Relaxed crystal structures

Rb2VBr4F2 (I4/mmm), relaxed in r2SCAN+U+rVV10:
{"group": "I4/mmm", "cell": {"a": 7.455, "c": 9.116}, "sites": [["Rb", "4d", 0, 0.5, 0.25], ["V", "2a", 0, 0, 0], ["Br", "8h", 0.2401, 0.2401, 0], ["F", "4e", 0, 0, 0.1935]]}

VBr2 (Fd-3m), relaxed in r2SCAN+U+rVV10:
{"group": "Fd-3m", "origin": 2, "cell": {"a": 10.703}, "sites": [["V", "16d", 0.5, 0.5, 0.5], ["Br", "32e", 0.2526, 0.2526, 0.2526]]}

VBr3 (Fddd), relaxed in r2SCAN+U+rVV10:
{"group": "Fddd", "origin": 2, "cell": {"a": 7.448, "b": 10.739, "c": 22.02}, "sites": [["V", "16g", 0.125, 0.125, 0.7108], ["Br", "16e", 0.857, 0.125, 0.125], ["Br", "32h", 0.1229, 0.366, 0.7137]]}

VBrF2 (I41/amd), relaxed in r2SCAN+U+rVV10:
{"group": "I4_1/amd", "origin": 2, "cell": {"a": 8.377, "c": 9.11}, "sites": [["V", "8c", 0, 0, 0], ["Br", "8e", 0, 0.25, 0.1619], ["F", "16g", 0.8391, 0.0891, 0.875]]}

RbV2Br7 (I41/amd), relaxed in r2SCAN+U+rVV10:
{"group": "I4_1/amd", "origin": 2, "cell": {"a": 7.395, "c": 20.652}, "sites": [["Rb", "4a", 0, 0.75, 0.125], ["V", "8e", 0, 0.25, 0.2499], ["Br", "4b", 0, 0.25, 0.375], ["Br", "8e", 0, 0.25, 0.1326], ["Br", "16f", 0.2565, 0, 0]]}

CrVBr4 (C2/c), relaxed in r2SCAN+U+rVV10:
{"group": "C2/c", "cell": {"a": 10.456, "b": 10.637, "c": 7.762, "beta": 133.65}, "sites": [["Cr", "4a", 0, 0, 0], ["V", "4d", 0.25, 0.25, 0.5], ["Br", "8f", 0.2514, 1.0027, 0.5166], ["Br", "8f", 0.0161, 0.2435, 0.0259]]}

TiVBr4F2 (P2/c), relaxed in r2SCAN+U+rVV10:
{"group": "P2/c", "cell": {"a": 5.417, "b": 5.415, "c": 12.535, "beta": 90.46}, "sites": [["Ti", "2a", 0, 0, 0], ["V", "2b", 0.5, 0.5, 0], ["Br", "4g", 0.2538, 0.2513, 0.14], ["Br", "4g", 0.2572, 0.2597, 0.8616], ["F", "4g", 0.249, 0.2491, 0.5001]]}

TiVBr6 (C2), relaxed in r2SCAN+U+rVV10:
{"group": "C2", "cell": {"a": 7.517, "b": 10.703, "c": 11.712, "beta": 107.77}, "sites": [["Ti", "4c", 0.0887, 0, 0.1706], ["V", "4c", 0.0824, 0.2535, 0.6673], ["Br", "4c", 0.0858, 0.4907, 0.6724], ["Br", "4c", 0.0879, 0.0117, 0.6751], ["Br", "4c", 0.0899, 0.2447, 0.1792], ["Br", "4c", 0.0947, 0.7581, 0.1802], ["Br", "4c", 0.2316, 0.2495, 0.4992], ["Br", "4c", 0.2362, 0.0017, 0.0014]]}
